Relaxed structures: Pm-3n V3Si(111) on Fm-3m Cu(111)

1 cell of V3Si(111) on 7 of Cu(111), with [10-1] along [2-31]; the film is strained by +1.0% and +1.0% in the plane and −0.8% along its normal. The learned potential PET-MAD placed the film on the substrate, for up to three pairs of terminations. DFT then relaxed up to 6 Å on each side of the interface, with the rest of the substrate held and the rest of the film rigid, and the same atoms of each slab alone.

The interface (42 Cu, 9 Si and 27 V atoms), relaxed in r2SCAN+rVV10:
78
Lattice="-1.262 6.5574 0 -5.0479 -4.3716 0 0 0 36" pbc="T T F"
Cu -5.047 -1.462 6.528
Cu -2.523 -1.462 6.528
Cu -3.785 0.724 6.528
Cu -1.261 0.724 6.528
Cu -5.047 2.91 6.528
Cu -2.523 2.91 6.528
Cu -1.261 5.095 6.528
Cu -5.048 -2.92 8.556
Cu -3.786 -0.734 8.556
Cu -1.262 -0.734 8.556
Cu -5.048 1.452 8.556
Cu -2.524 1.452 8.556
Cu -3.786 3.638 8.556
Cu -1.262 3.638 8.556
Cu -3.781 -2.184 10.588
Cu -5.043 0.002 10.588
Cu -2.519 0.002 10.588
Cu -6.305 2.188 10.588
Cu -3.781 2.188 10.588
Cu -1.257 2.188 10.588
Cu -2.519 4.374 10.588
Cu -5.044 -1.472 12.626
Cu -2.514 -1.447 12.626
Cu -3.799 0.732 12.627
Cu -2.523 2.915 12.622
Cu -1.267 0.726 12.652
Cu -5.047 2.919 12.652
Cu -1.255 5.096 12.652
Cu -3.784 -0.735 14.637
Cu -5.068 -2.951 14.717
Cu -1.223 -0.742 14.71
Cu -5.058 1.485 14.714
Cu -2.558 1.455 14.666
Cu -1.242 3.6 14.668
Cu -3.759 3.668 14.663
Cu -3.809 -2.194 16.669
Cu -5.026 0.029 16.671
Cu -2.497 -0.032 16.667
Cu -1.341 2.07 16.749
Cu -3.832 2.311 16.737
Cu -2.377 4.348 16.74
Cu -6.3 2.182 17.579
V -5.08 -1.564 18.692
V -2.387 -1.444 18.696
V -3.84 0.834 18.696
Si -2.507 2.918 19.284
V -3.814 -3.229 19.744
V -1.585 0.49 19.749
V -5.92 0.553 19.752
Si -3.77 -0.726 20.639
V -3.816 1.827 21.172
V -0.911 2.331 21.173
V -2.802 4.594 21.176
Si -6.295 2.189 21.836
V -3.462 -2.413 22.503
V -5.39 -0.152 22.501
V -2.466 0.39 22.504
Si -2.51 2.918 23.154
V -5.352 -2.721 23.84
V -4.712 1.64 23.839
V -2.516 5.464 23.84
Si -3.772 -0.724 24.509
V -2.191 1.262 25.154
V -4.107 3.467 25.152
V -1.237 4.024 25.152
Si -6.297 2.191 25.843
V -5.069 -1.853 26.483
V -2.148 -1.278 26.483
V -4.106 0.961 26.482
Si -2.512 2.921 27.123
V -1.575 0.647 27.852
V -4.947 3.244 27.852
V -1.013 4.867 27.853
Si -3.774 -0.724 28.336
V -3.69 1.742 29.067
V -0.906 2.488 29.065
V -2.939 4.529 29.069
Si -6.296 2.193 29.636

The strained slab of Pm-3n V3Si(111) alone (9 Si and 27 V atoms), relaxed in r2SCAN+rVV10:
36
Lattice="-1.262 6.5574 0 -5.0479 -4.3716 0 0 0 24" pbc="T T F"
V -5.048 -1.555 6.492
V -2.427 -1.417 6.49
V -3.861 0.786 6.491
Si -2.514 2.914 7.106
V -3.838 -3.162 7.674
V -1.636 0.434 7.676
V -5.853 0.546 7.674
Si -3.775 -0.728 8.493
V -3.821 1.802 8.985
V -0.895 2.337 8.981
V -2.819 4.605 8.982
Si -6.297 2.187 9.695
V -3.456 -2.411 10.359
V -5.39 -0.159 10.359
V -2.474 0.392 10.357
Si -2.509 2.918 10.994
V -5.351 -2.723 11.686
V -4.711 1.639 11.685
V -2.515 5.462 11.686
Si -3.771 -0.726 12.355
V -2.189 1.26 12.999
V -4.106 3.466 12.997
V -1.236 4.022 12.998
Si -6.296 2.19 13.688
V -5.067 -1.855 14.329
V -2.147 -1.28 14.329
V -4.105 0.959 14.328
Si -2.511 2.919 14.968
V -1.573 0.645 15.698
V -4.946 3.242 15.698
V -1.012 4.865 15.699
Si -3.772 -0.726 16.181
V -3.688 1.74 16.913
V -0.905 2.486 16.911
V -2.938 4.527 16.915
Si -6.295 2.191 17.482

The interface (42 Cu, 9 Si and 27 V atoms), relaxed in r2SCAN+rVV10:
78
Lattice="-1.262 6.5574 0 -5.0479 -4.3716 0 0 0 35.84" pbc="T T F"
Cu -5.047 -1.462 6.596
Cu -2.523 -1.462 6.596
Cu -3.785 0.724 6.596
Cu -1.261 0.724 6.596
Cu -5.047 2.91 6.596
Cu -2.523 2.91 6.596
Cu -1.261 5.095 6.596
Cu -5.048 -2.92 8.623
Cu -3.786 -0.734 8.623
Cu -1.262 -0.734 8.623
Cu -5.048 1.452 8.623
Cu -2.524 1.452 8.623
Cu -3.786 3.638 8.623
Cu -1.262 3.638 8.623
Cu -3.781 -2.184 10.656
Cu -5.043 0.002 10.656
Cu -2.519 0.002 10.656
Cu -6.305 2.188 10.656
Cu -3.781 2.188 10.656
Cu -1.257 2.188 10.656
Cu -2.519 4.374 10.656
Cu -2.55 -1.456 12.695
Cu -5.067 -1.43 12.728
Cu -3.767 0.75 12.692
Cu -1.247 0.705 12.691
Cu -5.046 2.914 12.675
Cu -2.487 2.92 12.725
Cu -1.272 5.07 12.722
Cu -5.038 -2.888 14.689
Cu -1.304 -0.814 14.739
Cu -3.818 -0.652 14.744
Cu -5.071 1.433 14.683
Cu -2.422 1.443 14.739
Cu -3.748 3.614 14.688
Cu -1.255 3.634 15.153
Cu -3.724 -2.119 16.597
Cu -0.075 -0.007 16.596
Cu -3.734 2.086 16.596
Cu -2.506 -0.012 16.834
Cu -5.158 0.224 17.331
Cu -0.979 2.158 17.335
Cu -2.666 4.124 17.347
Si -5.031 2.905 18.366
V -3.749 -1.039 18.931
V -0.991 -0.575 18.926
V -2.779 1.578 18.933
Si -1.245 3.629 19.503
V -4.67 1.206 20.143
V -0.37 1.251 20.145
V -3.74 4.066 20.145
Si -2.505 -0.012 20.906
V -4.696 -1.311 21.476
V -2.536 2.535 21.475
V -1.543 5.3 21.475
Si -5.029 2.906 22.161
V -2.191 -1.685 22.814
V -4.116 0.555 22.815
V -1.212 1.102 22.813
Si -1.243 3.633 23.472
V -4.085 -2.005 24.162
V -3.445 2.356 24.161
V -1.249 6.18 24.162
Si -2.505 -0.007 24.837
V -5.008 0.376 25.453
V -0.922 1.967 25.454
V -2.85 4.188 25.453
Si -5.03 2.908 26.153
V -3.774 -1.153 26.835
V -0.879 -0.533 26.833
V -2.865 1.662 26.833
Si -1.244 3.637 27.34
V -4.813 1.214 28.174
V -0.297 1.38 28.173
V -3.67 3.941 28.174
Si -2.506 -0.007 28.729
V -4.782 -1.084 29.319
V -2.304 2.507 29.318
V -1.685 5.123 29.319

The strained slab of Pm-3n V3Si(111) alone (9 Si and 27 V atoms), relaxed in r2SCAN+rVV10:
36
Lattice="-1.262 6.5574 0 -5.0479 -4.3716 0 0 0 24" pbc="T T F"
Si -5.027 2.894 6.49
V -3.881 -1.038 7.085
V -0.933 -0.707 7.083
V -2.699 1.689 7.083
Si -1.241 3.624 7.816
V -4.636 1.225 8.278
V -0.36 1.204 8.277
V -3.779 4.072 8.277
Si -2.504 -0.017 9.02
V -4.664 -1.32 9.659
V -2.548 2.504 9.662
V -1.558 5.319 9.659
Si -5.026 2.897 10.325
V -2.187 -1.689 10.969
V -4.109 0.545 10.97
V -1.213 1.095 10.967
Si -1.239 3.627 11.638
V -4.08 -2.013 12.324
V -3.44 2.349 12.323
V -1.244 6.172 12.324
Si -2.5 -0.015 12.998
V -5.003 0.368 13.614
V -0.917 1.959 13.616
V -2.845 4.18 13.615
Si -5.025 2.9 14.314
V -3.769 -1.161 14.996
V -0.875 -0.541 14.995
V -2.861 1.655 14.995
Si -1.239 3.629 15.502
V -4.809 1.206 16.336
V -0.293 1.372 16.335
V -3.665 3.933 16.335
Si -2.501 -0.015 16.89
V -4.777 -1.092 17.481
V -2.3 2.499 17.479
V -1.68 5.116 17.48
